Relaxed surfaces of Ni3Al (Pm-3m)

Miller indices refer to the conventional cell with roughly a = 3.5 Å. A slab's termination, or an adsorbate's site, needn't be the most stable one. Unless it was free, the lattice is the bulk crystal's, which may come from another functional.

A (110) slab (8 Al and 24 Ni atoms, net moment 8 μB), relaxed in r2SCAN:
32
Lattice="4.9868 0 0 0 7.0524 0 0 0 23.9536" pbc="T T F"
Ni 1.219 5.289 7.192
Ni 3.768 5.289 7.192
Al 0 0.091 8.232
Al 0 3.435 8.232
Ni 2.493 0.009 8.263
Ni 2.493 3.517 8.263
Ni 1.253 1.763 9.454
Ni 3.734 1.763 9.454
Ni 1.231 5.289 9.505
Ni 3.755 5.289 9.505
Al 2.493 0.008 10.737
Ni 0 3.527 10.729
Al 2.493 3.519 10.737
Ni 0 7.051 10.729
Ni 1.239 1.763 11.973
Ni 3.748 1.763 11.973
Ni 1.254 5.289 11.981
Ni 3.732 5.289 11.981
Ni 2.493 0.001 13.225
Al 0 3.534 13.217
Ni 2.493 3.525 13.225
Al 0 7.045 13.217
Ni 1.262 1.763 14.448
Ni 3.725 1.763 14.448
Ni 1.24 5.289 14.5
Ni 3.747 5.289 14.5
Ni 0 3.535 15.691
Al 2.493 3.617 15.722
Ni 0 7.043 15.691
Al 2.493 6.962 15.722
Ni 1.275 1.763 16.762
Ni 3.712 1.763 16.762

A (110) slab with H2O added as an adsorbate (16 Al, 2 H, 48 Ni and 1 O atoms, net moment 16 μB), relaxed in r2SCAN with the first 36 atoms held:
67
Lattice="4.9868 7.0524 0 -4.9868 7.0524 0 0 0 23.9536" pbc="T T F"
Ni -1.219 5.289 5.942
Ni 1.219 5.289 5.942
Ni -1.219 12.342 5.942
Ni 1.219 12.342 5.942
Al 0 0.091 6.982
Al 0 3.435 6.982
Ni -2.493 7.061 7.013
Al 0 7.143 6.982
Ni 2.493 7.061 7.013
Al 0 10.488 6.982
Ni -2.493 10.57 7.013
Ni 2.493 10.57 7.013
Ni -3.734 8.815 8.204
Ni -1.253 8.815 8.204
Ni 1.253 8.815 8.204
Ni 3.734 8.815 8.204
Ni -1.231 5.289 8.255
Ni 1.231 5.289 8.255
Ni -1.231 12.342 8.255
Ni 1.231 12.342 8.255
Ni 0 -0.001 9.479
Ni 0 3.527 9.479
Al -2.493 7.06 9.487
Ni 0 7.051 9.479
Al 2.493 7.06 9.487
Al -2.493 10.571 9.487
Ni 0 10.58 9.479
Al 2.493 10.571 9.487
Ni -1.239 1.763 10.723
Ni 1.239 1.763 10.723
Ni -3.732 5.289 10.731
Ni -1.254 5.289 10.731
Ni 1.254 5.289 10.731
Ni 3.732 5.289 10.731
Ni -1.239 8.815 10.723
Ni 1.239 8.815 10.723
Al -0.004 3.53 11.967
Ni 2.493 3.527 11.974
Al -0.001 7.044 11.964
Al 4.983 7.049 11.967
Ni -2.494 7.052 11.974
Ni 2.493 7.056 11.971
Al -0.001 10.587 11.964
Ni 2.493 10.574 11.971
Ni -1.238 5.285 13.247
Ni -3.726 8.815 13.186
Ni -1.264 8.815 13.195
Ni 1.259 8.815 13.193
Ni 3.722 8.815 13.228
Ni -1.238 12.346 13.247
Ni 1.242 5.293 13.25
Ni 1.242 12.338 13.25
Ni 0.011 3.532 14.436
Ni -4.975 7.047 14.436
Ni -0.001 7.042 14.437
Ni -0.001 10.589 14.437
Al -2.483 3.6 14.458
Al 2.499 3.626 14.471
Al -2.487 6.952 14.471
Al 2.503 6.978 14.458
Ni -3.681 8.815 15.489
Ni -1.275 8.815 15.512
Ni 1.252 8.815 15.502
Ni 3.704 8.815 15.578
O -1.138 1.763 17.65
H -0.581 0.996 17.831
H -0.581 2.531 17.831

A (110) slab with NH3 added as an adsorbate (16 Al, 3 H, 1 N and 48 Ni atoms, net moment 15.9 μB), relaxed in r2SCAN with the first 36 atoms held:
68
Lattice="4.9868 7.0524 0 -4.9868 7.0524 0 0 0 23.9536" pbc="T T F"
Ni -1.219 5.289 5.942
Ni 1.219 5.289 5.942
Ni -1.219 12.342 5.942
Ni 1.219 12.342 5.942
Al 0 0.091 6.982
Al 0 3.435 6.982
Ni -2.493 7.061 7.013
Al 0 7.143 6.982
Ni 2.493 7.061 7.013
Al 0 10.488 6.982
Ni -2.493 10.57 7.013
Ni 2.493 10.57 7.013
Ni -3.734 8.815 8.204
Ni -1.253 8.815 8.204
Ni 1.253 8.815 8.204
Ni 3.734 8.815 8.204
Ni -1.231 5.289 8.255
Ni 1.231 5.289 8.255
Ni -1.231 12.342 8.255
Ni 1.231 12.342 8.255
Ni 0 -0.001 9.479
Ni 0 3.527 9.479
Al -2.493 7.06 9.487
Ni 0 7.051 9.479
Al 2.493 7.06 9.487
Al -2.493 10.571 9.487
Ni 0 10.58 9.479
Al 2.493 10.571 9.487
Ni -1.239 1.763 10.723
Ni 1.239 1.763 10.723
Ni -3.732 5.289 10.731
Ni -1.254 5.289 10.731
Ni 1.254 5.289 10.731
Ni 3.732 5.289 10.731
Ni -1.239 8.815 10.723
Ni 1.239 8.815 10.723
Ni -2.494 3.527 11.975
Al -0.002 3.536 11.964
Al -0.004 7.049 11.968
Ni -2.494 7.056 11.969
Ni 2.493 7.051 11.975
Ni -2.494 10.575 11.969
Al -0.004 10.582 11.968
Al -0.002 14.095 11.964
Ni -1.238 5.296 13.248
Ni -3.727 8.815 13.186
Ni -1.265 8.815 13.23
Ni 1.262 8.815 13.187
Ni 3.725 8.815 13.195
Ni -1.238 12.335 13.248
Ni -3.743 5.296 13.253
Ni 1.244 5.282 13.253
Ni -0.003 3.537 14.436
Ni 0.015 7.05 14.431
Ni 0.015 10.581 14.431
Ni -0.003 14.094 14.436
Al -2.487 3.626 14.473
Al 2.508 3.59 14.458
Al -2.479 6.988 14.458
Al 2.499 6.953 14.473
Ni 1.241 1.763 15.494
Ni 1.299 8.815 15.491
Ni 3.71 8.815 15.513
Ni -1.288 8.815 15.608
N -1.195 8.815 17.603
H -0.687 7.995 17.914
H -0.687 9.636 17.914
H -2.101 8.815 18.058
